Relaxed structures: Si/Si0.9375Ge0.0625 on Si0.5Ge0.5(001)

Each layer is strained to the substrate's lattice, and an alloy is one quasirandom cell.

A superlattice of the two layers (Ge2Si94), relaxed in r2SCAN:
96
Lattice="7.8362 0 0 0 7.8362 0 0 0 32.1513" pbc="T T T"
Si 3.918 -0.001 0.665
Si 0 3.92 0.666
Si 3.918 3.919 0.663
Si 0 7.834 0.668
Si 1.96 3.919 2.003
Si 5.876 3.919 2.002
Si 1.96 7.835 2.003
Si 5.876 7.835 2.003
Si 1.959 1.959 3.34
Si 5.877 1.959 3.34
Si 1.96 5.877 3.342
Si 5.876 5.877 3.342
Si 0 1.959 4.678
Si 3.918 1.959 4.679
Si 0 5.877 4.679
Si 3.918 5.877 4.68
Si 0 0 6.016
Si 3.918 0 6.017
Si 0 3.918 6.017
Si 3.918 3.918 6.017
Si 1.959 0 7.354
Si 5.877 0 7.355
Si 1.959 3.918 7.355
Si 5.877 3.918 7.355
Si 1.959 1.959 8.693
Si 5.877 1.959 8.693
Si 1.959 5.877 8.693
Si 5.877 5.877 8.693
Si 0 1.959 10.03
Si 3.918 1.959 10.031
Si 0 5.877 10.031
Si 3.918 5.877 10.031
Si 0 0 11.369
Si 3.918 0 11.369
Si 0 3.918 11.369
Si 3.918 3.918 11.369
Si 1.959 0 12.707
Si 5.877 0 12.706
Si 1.959 3.918 12.708
Si 5.877 3.918 12.707
Si 1.959 1.959 14.046
Si 5.877 1.959 14.044
Si 1.96 5.877 14.046
Si 5.876 5.877 14.045
Si -0.001 1.958 15.383
Si 3.919 1.958 15.383
Si -0.001 5.878 15.382
Si 3.919 5.878 15.381
Si -0.001 0 16.722
Si 3.919 0.001 16.72
Si 3.92 3.917 16.717
Si 7.834 3.918 16.718
Si 1.96 3.918 18.049
Si 1.96 0 18.058
Si 5.876 0 18.06
Si 5.876 3.918 18.06
Si 1.959 1.965 19.39
Si 5.877 1.959 19.399
Si 1.96 5.872 19.391
Si 5.876 5.877 19.4
Si 0.004 1.963 20.728
Si 3.914 1.963 20.735
Si 0.004 5.873 20.733
Si 3.914 5.873 20.736
Si 0.025 0.005 22.054
Si 3.893 0 22.063
Si 0.001 3.913 22.076
Si 3.917 3.918 22.084
Si 1.955 0.004 23.419
Ge 5.882 0.004 23.42
Si 1.955 3.914 23.42
Si 5.881 3.914 23.421
Si 1.934 5.876 24.747
Si 1.958 1.96 24.768
Si 5.878 1.984 24.79
Si 5.902 5.853 24.769
Si 0.004 1.963 26.117
Si 3.914 1.963 26.118
Si 0.004 5.873 26.117
Ge 3.914 5.872 26.117
Si 0 0.001 27.453
Si 3.918 0.025 27.474
Si 0.005 3.917 27.462
Si 3.913 3.893 27.483
Si 1.955 0.004 28.802
Si 5.881 0.004 28.801
Si 1.955 3.914 28.812
Si 5.881 3.914 28.803
Si 1.953 1.957 30.149
Si 5.883 1.959 30.145
Si 1.959 5.879 30.14
Si 5.877 5.877 30.136
Si 3.919 1.958 31.478
Si 7.835 1.958 31.488
Si -0.001 5.878 31.477
Si 3.919 5.878 31.476
